Relaxed structures from a DFT study of Ir(CH2CHCH2)(CO) adsorbed on Ir(111)

They can include metastable forms and reference structures, such as a clean host or a free molecule. Learned potentials proposed many of the starting structures, and made any amorphous part.

A slab (C4H5Ir97O), relaxed in rev-vdW-DF2 with the first 64 atoms held:
107
Lattice="10.9144 0 0 -5.4572 9.4522 0 0 0 30" pbc="T T F"
Ir 1.364 0.788 6
Ir 4.093 0.788 6
Ir 6.822 0.788 6
Ir 9.55 0.788 6
Ir 0 3.151 6
Ir 2.729 3.151 6
Ir 5.457 3.151 6
Ir 8.186 3.151 6
Ir -1.364 5.514 6
Ir 1.364 5.514 6
Ir 4.093 5.514 6
Ir 6.822 5.514 6
Ir -2.729 7.877 6
Ir 0 7.877 6
Ir 2.729 7.877 6
Ir 5.457 7.877 6
Ir 0 0 8.228
Ir 2.729 0 8.228
Ir 5.457 0 8.228
Ir 8.186 0 8.228
Ir -1.364 2.363 8.228
Ir 1.364 2.363 8.228
Ir 4.093 2.363 8.228
Ir 6.822 2.363 8.228
Ir -2.729 4.726 8.228
Ir 0 4.726 8.228
Ir 2.729 4.726 8.228
Ir 5.457 4.726 8.228
Ir -4.093 7.089 8.228
Ir -1.364 7.089 8.228
Ir 1.364 7.089 8.228
Ir 4.093 7.089 8.228
Ir 0 1.575 10.456
Ir 2.729 1.575 10.456
Ir 5.457 1.575 10.456
Ir 8.186 1.575 10.456
Ir -1.364 3.938 10.456
Ir 1.364 3.938 10.456
Ir 4.093 3.938 10.456
Ir 6.822 3.938 10.456
Ir -2.729 6.301 10.456
Ir 0 6.301 10.456
Ir 2.729 6.301 10.456
Ir 5.457 6.301 10.456
Ir -4.093 8.665 10.456
Ir -1.364 8.665 10.456
Ir 1.364 8.665 10.456
Ir 4.093 8.665 10.456
Ir 1.364 0.788 12.684
Ir 4.093 0.788 12.684
Ir 6.822 0.788 12.684
Ir 9.55 0.788 12.684
Ir 0 3.151 12.684
Ir 2.729 3.151 12.684
Ir 5.457 3.151 12.684
Ir 8.186 3.151 12.684
Ir -1.364 5.514 12.684
Ir 1.364 5.514 12.684
Ir 4.093 5.514 12.684
Ir 6.822 5.514 12.684
Ir -2.729 7.877 12.684
Ir 0 7.877 12.684
Ir 2.729 7.877 12.684
Ir 5.457 7.877 12.684
Ir 0.016 -0.001 14.902
Ir 1.386 2.349 14.918
Ir 4.081 2.348 14.917
Ir -1.357 2.365 14.895
Ir 6.82 2.361 14.896
Ir 0.001 4.725 14.899
Ir 2.735 4.714 14.892
Ir 5.465 4.722 14.899
Ir -2.722 4.752 14.914
Ir -4.075 7.098 14.926
Ir -1.373 7.094 14.931
Ir 1.368 7.084 14.892
Ir 4.101 7.085 14.894
Ir -2.723 9.449 14.905
Ir -0.007 9.447 14.903
Ir 2.732 9.451 14.892
Ir -0.021 1.578 17.071
Ir 5.505 1.576 17.078
Ir 8.198 1.574 17.074
Ir -1.345 3.922 17.072
Ir 1.376 3.945 17.08
Ir 4.103 3.939 17.075
Ir 6.824 3.926 17.069
Ir 0.041 6.277 17.076
Ir 2.746 6.289 17.076
Ir 5.456 6.276 17.082
Ir -4.203 8.634 17.096
Ir -1.249 8.631 17.102
Ir 1.398 8.659 17.074
Ir 4.081 8.658 17.072
Ir 2.747 1.595 17.28
Ir -2.716 6.281 17.26
Ir -2.667 9.024 19.094
C 2.656 1.553 19.311
C -2.627 6.104 19.442
H 7.721 5.179 19.624
H -1.568 5.957 19.693
O 2.489 2.307 20.209
C -3.22 7.244 20.179
H 6.602 7.232 20.273
C -2.474 8.137 21.011
H -1.417 7.934 21.218
H -2.999 8.709 21.78

A slab (C4H5Ir97O), relaxed in rev-vdW-DF2 with the first 64 atoms held:
107
Lattice="10.9144 0 0 -5.4572 9.4522 0 0 0 30" pbc="T T F"
Ir 1.364 0.788 6
Ir 4.093 0.788 6
Ir 6.822 0.788 6
Ir 9.55 0.788 6
Ir 0 3.151 6
Ir 2.729 3.151 6
Ir 5.457 3.151 6
Ir 8.186 3.151 6
Ir -1.364 5.514 6
Ir 1.364 5.514 6
Ir 4.093 5.514 6
Ir 6.822 5.514 6
Ir -2.729 7.877 6
Ir 0 7.877 6
Ir 2.729 7.877 6
Ir 5.457 7.877 6
Ir 0 0 8.228
Ir 2.729 0 8.228
Ir 5.457 0 8.228
Ir 8.186 0 8.228
Ir -1.364 2.363 8.228
Ir 1.364 2.363 8.228
Ir 4.093 2.363 8.228
Ir 6.822 2.363 8.228
Ir -2.729 4.726 8.228
Ir 0 4.726 8.228
Ir 2.729 4.726 8.228
Ir 5.457 4.726 8.228
Ir -4.093 7.089 8.228
Ir -1.364 7.089 8.228
Ir 1.364 7.089 8.228
Ir 4.093 7.089 8.228
Ir 0 1.575 10.456
Ir 2.729 1.575 10.456
Ir 5.457 1.575 10.456
Ir 8.186 1.575 10.456
Ir -1.364 3.938 10.456
Ir 1.364 3.938 10.456
Ir 4.093 3.938 10.456
Ir 6.822 3.938 10.456
Ir -2.729 6.301 10.456
Ir 0 6.301 10.456
Ir 2.729 6.301 10.456
Ir 5.457 6.301 10.456
Ir -4.093 8.665 10.456
Ir -1.364 8.665 10.456
Ir 1.364 8.665 10.456
Ir 4.093 8.665 10.456
Ir 1.364 0.788 12.684
Ir 4.093 0.788 12.684
Ir 6.822 0.788 12.684
Ir 9.55 0.788 12.684
Ir 0 3.151 12.684
Ir 2.729 3.151 12.684
Ir 5.457 3.151 12.684
Ir 8.186 3.151 12.684
Ir -1.364 5.514 12.684
Ir 1.364 5.514 12.684
Ir 4.093 5.514 12.684
Ir 6.822 5.514 12.684
Ir -2.729 7.877 12.684
Ir 0 7.877 12.684
Ir 2.729 7.877 12.684
Ir 5.457 7.877 12.684
Ir -1.362 2.361 14.899
Ir 1.368 2.359 14.895
Ir 4.098 2.365 14.9
Ir 6.824 2.371 14.897
Ir -2.734 4.735 14.905
Ir 0.005 4.721 14.895
Ir 2.74 4.726 14.895
Ir 5.461 4.746 14.926
Ir -1.377 7.077 14.914
Ir 1.37 7.087 14.902
Ir 4.116 7.078 14.927
Ir 6.819 7.085 14.902
Ir -2.739 9.437 14.913
Ir -0.007 9.443 14.895
Ir 2.734 9.444 14.898
Ir 5.458 9.438 14.897
Ir 0.01 1.575 17.077
Ir 2.743 1.577 17.084
Ir 5.47 1.566 17.08
Ir 8.194 1.566 17.079
Ir -1.346 3.917 17.08
Ir 1.375 3.929 17.081
Ir 4.09 3.917 17.077
Ir 6.841 3.893 17.078
Ir -2.659 6.255 17.109
Ir 0.026 6.29 17.08
Ir 2.714 6.288 17.078
Ir -4.09 8.735 17.13
Ir -1.338 8.669 17.078
Ir 1.373 8.662 17.083
Ir 4.078 8.686 17.076
Ir 5.439 6.284 17.294
Ir -3.738 7.122 19.204
C 5.279 6.307 19.258
H -1.58 8.825 19.952
O 4.538 6.092 20.155
C -2.428 8.325 20.428
H -1.427 6.372 20.53
C -2.318 6.95 20.79
H -3.109 8.991 20.971
C -3.52 6.31 21.207
H 7.366 5.224 21.309
H 6.664 6.854 21.815

A slab (C4H5Ir97O), relaxed in rev-vdW-DF2 with the first 64 atoms held:
107
Lattice="10.9144 0 0 -5.4572 9.4522 0 0 0 30" pbc="T T F"
Ir 1.364 0.788 6
Ir 4.093 0.788 6
Ir 6.822 0.788 6
Ir 9.55 0.788 6
Ir 0 3.151 6
Ir 2.729 3.151 6
Ir 5.457 3.151 6
Ir 8.186 3.151 6
Ir -1.364 5.514 6
Ir 1.364 5.514 6
Ir 4.093 5.514 6
Ir 6.822 5.514 6
Ir -2.729 7.877 6
Ir 0 7.877 6
Ir 2.729 7.877 6
Ir 5.457 7.877 6
Ir 0 0 8.228
Ir 2.729 0 8.228
Ir 5.457 0 8.228
Ir 8.186 0 8.228
Ir -1.364 2.363 8.228
Ir 1.364 2.363 8.228
Ir 4.093 2.363 8.228
Ir 6.822 2.363 8.228
Ir -2.729 4.726 8.228
Ir 0 4.726 8.228
Ir 2.729 4.726 8.228
Ir 5.457 4.726 8.228
Ir -4.093 7.089 8.228
Ir -1.364 7.089 8.228
Ir 1.364 7.089 8.228
Ir 4.093 7.089 8.228
Ir 0 1.575 10.456
Ir 2.729 1.575 10.456
Ir 5.457 1.575 10.456
Ir 8.186 1.575 10.456
Ir -1.364 3.938 10.456
Ir 1.364 3.938 10.456
Ir 4.093 3.938 10.456
Ir 6.822 3.938 10.456
Ir -2.729 6.301 10.456
Ir 0 6.301 10.456
Ir 2.729 6.301 10.456
Ir 5.457 6.301 10.456
Ir -4.093 8.665 10.456
Ir -1.364 8.665 10.456
Ir 1.364 8.665 10.456
Ir 4.093 8.665 10.456
Ir 1.364 0.788 12.684
Ir 4.093 0.788 12.684
Ir 6.822 0.788 12.684
Ir 9.55 0.788 12.684
Ir 0 3.151 12.684
Ir 2.729 3.151 12.684
Ir 5.457 3.151 12.684
Ir 8.186 3.151 12.684
Ir -1.364 5.514 12.684
Ir 1.364 5.514 12.684
Ir 4.093 5.514 12.684
Ir 6.822 5.514 12.684
Ir -2.729 7.877 12.684
Ir 0 7.877 12.684
Ir 2.729 7.877 12.684
Ir 5.457 7.877 12.684
Ir 0.001 0.015 14.914
Ir 8.198 0.008 14.901
Ir -1.366 2.364 14.912
Ir 1.356 2.363 14.905
Ir 4.098 2.364 14.899
Ir 6.834 2.371 14.896
Ir -2.708 4.713 14.927
Ir -0.014 4.713 14.924
Ir 2.725 4.723 14.896
Ir 5.467 4.726 14.902
Ir -4.086 7.085 14.904
Ir -1.358 7.081 14.896
Ir 1.367 7.085 14.903
Ir 4.099 7.097 14.896
Ir -2.722 9.451 14.896
Ir 0.006 9.451 14.894
Ir 0.077 1.543 17.104
Ir 8.115 1.534 17.122
Ir 2.755 1.574 17.079
Ir 5.46 1.567 17.077
Ir 1.415 3.945 17.076
Ir 4.106 3.938 17.081
Ir 6.803 3.941 17.078
Ir -2.721 6.319 17.081
Ir 0.018 6.316 17.077
Ir 2.744 6.299 17.081
Ir 5.464 6.3 17.085
Ir 4.106 8.647 17.084
Ir -4.072 8.652 17.082
Ir -1.35 8.661 17.079
Ir 1.375 8.656 17.084
Ir -1.342 3.971 17.269
Ir 9.59 2.07 19.203
C -1.313 4.052 19.29
O -1.331 4.854 20.165
H 0.889 1.023 20.345
H 4.144 9.163 20.458
C 9.131 0.659 20.742
C 0.306 1.886 20.677
H 0.878 2.792 20.887
H 8.083 0.582 21.038
C -0.968 1.713 21.279
H -1.388 2.48 21.934

A slab (C4H5Ir97O), relaxed in rev-vdW-DF2 with the first 64 atoms held:
107
Lattice="10.9144 0 0 -5.4572 9.4522 0 0 0 30" pbc="T T F"
Ir 1.364 0.788 6
Ir 4.093 0.788 6
Ir 6.822 0.788 6
Ir 9.55 0.788 6
Ir 0 3.151 6
Ir 2.729 3.151 6
Ir 5.457 3.151 6
Ir 8.186 3.151 6
Ir -1.364 5.514 6
Ir 1.364 5.514 6
Ir 4.093 5.514 6
Ir 6.822 5.514 6
Ir -2.729 7.877 6
Ir 0 7.877 6
Ir 2.729 7.877 6
Ir 5.457 7.877 6
Ir 0 0 8.228
Ir 2.729 0 8.228
Ir 5.457 0 8.228
Ir 8.186 0 8.228
Ir -1.364 2.363 8.228
Ir 1.364 2.363 8.228
Ir 4.093 2.363 8.228
Ir 6.822 2.363 8.228
Ir -2.729 4.726 8.228
Ir 0 4.726 8.228
Ir 2.729 4.726 8.228
Ir 5.457 4.726 8.228
Ir -4.093 7.089 8.228
Ir -1.364 7.089 8.228
Ir 1.364 7.089 8.228
Ir 4.093 7.089 8.228
Ir 0 1.575 10.456
Ir 2.729 1.575 10.456
Ir 5.457 1.575 10.456
Ir 8.186 1.575 10.456
Ir -1.364 3.938 10.456
Ir 1.364 3.938 10.456
Ir 4.093 3.938 10.456
Ir 6.822 3.938 10.456
Ir -2.729 6.301 10.456
Ir 0 6.301 10.456
Ir 2.729 6.301 10.456
Ir 5.457 6.301 10.456
Ir -4.093 8.665 10.456
Ir -1.364 8.665 10.456
Ir 1.364 8.665 10.456
Ir 4.093 8.665 10.456
Ir 1.364 0.788 12.684
Ir 4.093 0.788 12.684
Ir 6.822 0.788 12.684
Ir 9.55 0.788 12.684
Ir 0 3.151 12.684
Ir 2.729 3.151 12.684
Ir 5.457 3.151 12.684
Ir 8.186 3.151 12.684
Ir -1.364 5.514 12.684
Ir 1.364 5.514 12.684
Ir 4.093 5.514 12.684
Ir 6.822 5.514 12.684
Ir -2.729 7.877 12.684
Ir 0 7.877 12.684
Ir 2.729 7.877 12.684
Ir 5.457 7.877 12.684
Ir 0.001 0.006 14.897
Ir 5.462 0 14.894
Ir 8.198 0.016 14.919
Ir -1.35 2.364 14.912
Ir 1.361 2.369 14.895
Ir 4.095 2.364 14.9
Ir 6.84 2.365 14.907
Ir -2.708 4.715 14.92
Ir -0.013 4.71 14.93
Ir 2.724 4.724 14.901
Ir 5.467 4.724 14.899
Ir -4.089 7.086 14.905
Ir -1.36 7.08 14.896
Ir 1.364 7.085 14.9
Ir 4.096 7.097 14.898
Ir -2.723 9.451 14.894
Ir 0.098 1.525 17.124
Ir 2.749 1.572 17.081
Ir 5.455 1.569 17.077
Ir 8.135 1.552 17.102
Ir 1.405 3.938 17.08
Ir 4.102 3.939 17.082
Ir 6.795 3.948 17.077
Ir -2.724 6.318 17.078
Ir 0.016 6.318 17.079
Ir 2.741 6.298 17.082
Ir 5.461 6.301 17.082
Ir 4.106 8.647 17.086
Ir -4.075 8.656 17.082
Ir -1.348 8.659 17.079
Ir 1.37 8.655 17.084
Ir -1.368 3.973 17.27
Ir 9.549 2.07 19.203
C -1.382 4.052 19.292
O -1.358 4.853 20.167
H 7.323 1.03 20.329
H 4.054 9.155 20.444
C 9.988 0.646 20.734
C 7.91 1.888 20.668
H 7.342 2.796 20.88
H 0.12 0.557 21.034
C 9.18 1.704 21.275
H -1.312 2.463 21.938

A slab (C4H5Ir97O), relaxed in rev-vdW-DF2 with the first 64 atoms held:
107
Lattice="10.9144 0 0 -5.4572 9.4522 0 0 0 30" pbc="T T F"
Ir 1.364 0.788 6
Ir 4.093 0.788 6
Ir 6.822 0.788 6
Ir 9.55 0.788 6
Ir 0 3.151 6
Ir 2.729 3.151 6
Ir 5.457 3.151 6
Ir 8.186 3.151 6
Ir -1.364 5.514 6
Ir 1.364 5.514 6
Ir 4.093 5.514 6
Ir 6.822 5.514 6
Ir -2.729 7.877 6
Ir 0 7.877 6
Ir 2.729 7.877 6
Ir 5.457 7.877 6
Ir 0 0 8.228
Ir 2.729 0 8.228
Ir 5.457 0 8.228
Ir 8.186 0 8.228
Ir -1.364 2.363 8.228
Ir 1.364 2.363 8.228
Ir 4.093 2.363 8.228
Ir 6.822 2.363 8.228
Ir -2.729 4.726 8.228
Ir 0 4.726 8.228
Ir 2.729 4.726 8.228
Ir 5.457 4.726 8.228
Ir -4.093 7.089 8.228
Ir -1.364 7.089 8.228
Ir 1.364 7.089 8.228
Ir 4.093 7.089 8.228
Ir 0 1.575 10.456
Ir 2.729 1.575 10.456
Ir 5.457 1.575 10.456
Ir 8.186 1.575 10.456
Ir -1.364 3.938 10.456
Ir 1.364 3.938 10.456
Ir 4.093 3.938 10.456
Ir 6.822 3.938 10.456
Ir -2.729 6.301 10.456
Ir 0 6.301 10.456
Ir 2.729 6.301 10.456
Ir 5.457 6.301 10.456
Ir -4.093 8.665 10.456
Ir -1.364 8.665 10.456
Ir 1.364 8.665 10.456
Ir 4.093 8.665 10.456
Ir 1.364 0.788 12.684
Ir 4.093 0.788 12.684
Ir 6.822 0.788 12.684
Ir 9.55 0.788 12.684
Ir 0 3.151 12.684
Ir 2.729 3.151 12.684
Ir 5.457 3.151 12.684
Ir 8.186 3.151 12.684
Ir -1.364 5.514 12.684
Ir 1.364 5.514 12.684
Ir 4.093 5.514 12.684
Ir 6.822 5.514 12.684
Ir -2.729 7.877 12.684
Ir 0 7.877 12.684
Ir 2.729 7.877 12.684
Ir 5.457 7.877 12.684
Ir 0.015 0.006 14.898
Ir 2.733 0.011 14.913
Ir 5.453 0.004 14.896
Ir 4.077 2.345 14.917
Ir -1.351 2.364 14.893
Ir 1.381 2.361 14.929
Ir 6.821 2.361 14.894
Ir -2.717 4.741 14.902
Ir 0.012 4.717 14.913
Ir 2.722 4.704 14.906
Ir 5.457 4.721 14.899
Ir -4.082 7.108 14.913
Ir -1.356 7.102 14.92
Ir 1.372 7.077 14.894
Ir 4.095 7.078 14.894
Ir 2.733 9.45 14.894
Ir -0.034 1.56 17.067
Ir 5.499 1.569 17.075
Ir 8.194 1.573 17.076
Ir -1.361 3.932 17.074
Ir 4.141 3.942 17.06
Ir 6.843 3.935 17.077
Ir -2.711 6.298 17.096
Ir 0.033 6.28 17.083
Ir 2.746 6.295 17.076
Ir 5.465 6.282 17.081
Ir -4.172 8.633 17.102
Ir -1.253 8.621 17.118
Ir 4.088 8.649 17.075
Ir 1.394 8.658 17.075
Ir 1.381 3.916 17.201
Ir 2.752 1.592 17.268
Ir -2.764 9.005 19.131
C 1.609 3.418 19.258
C 2.677 2.372 19.353
H 3.68 2.821 19.447
H 0.638 3.066 19.636
H 1.889 4.363 19.749
C 2.509 1.233 20.306
C -2.894 7.685 20.421
H 1.513 1.187 20.78
H 3.294 1.185 21.08
O -2.982 6.823 21.195
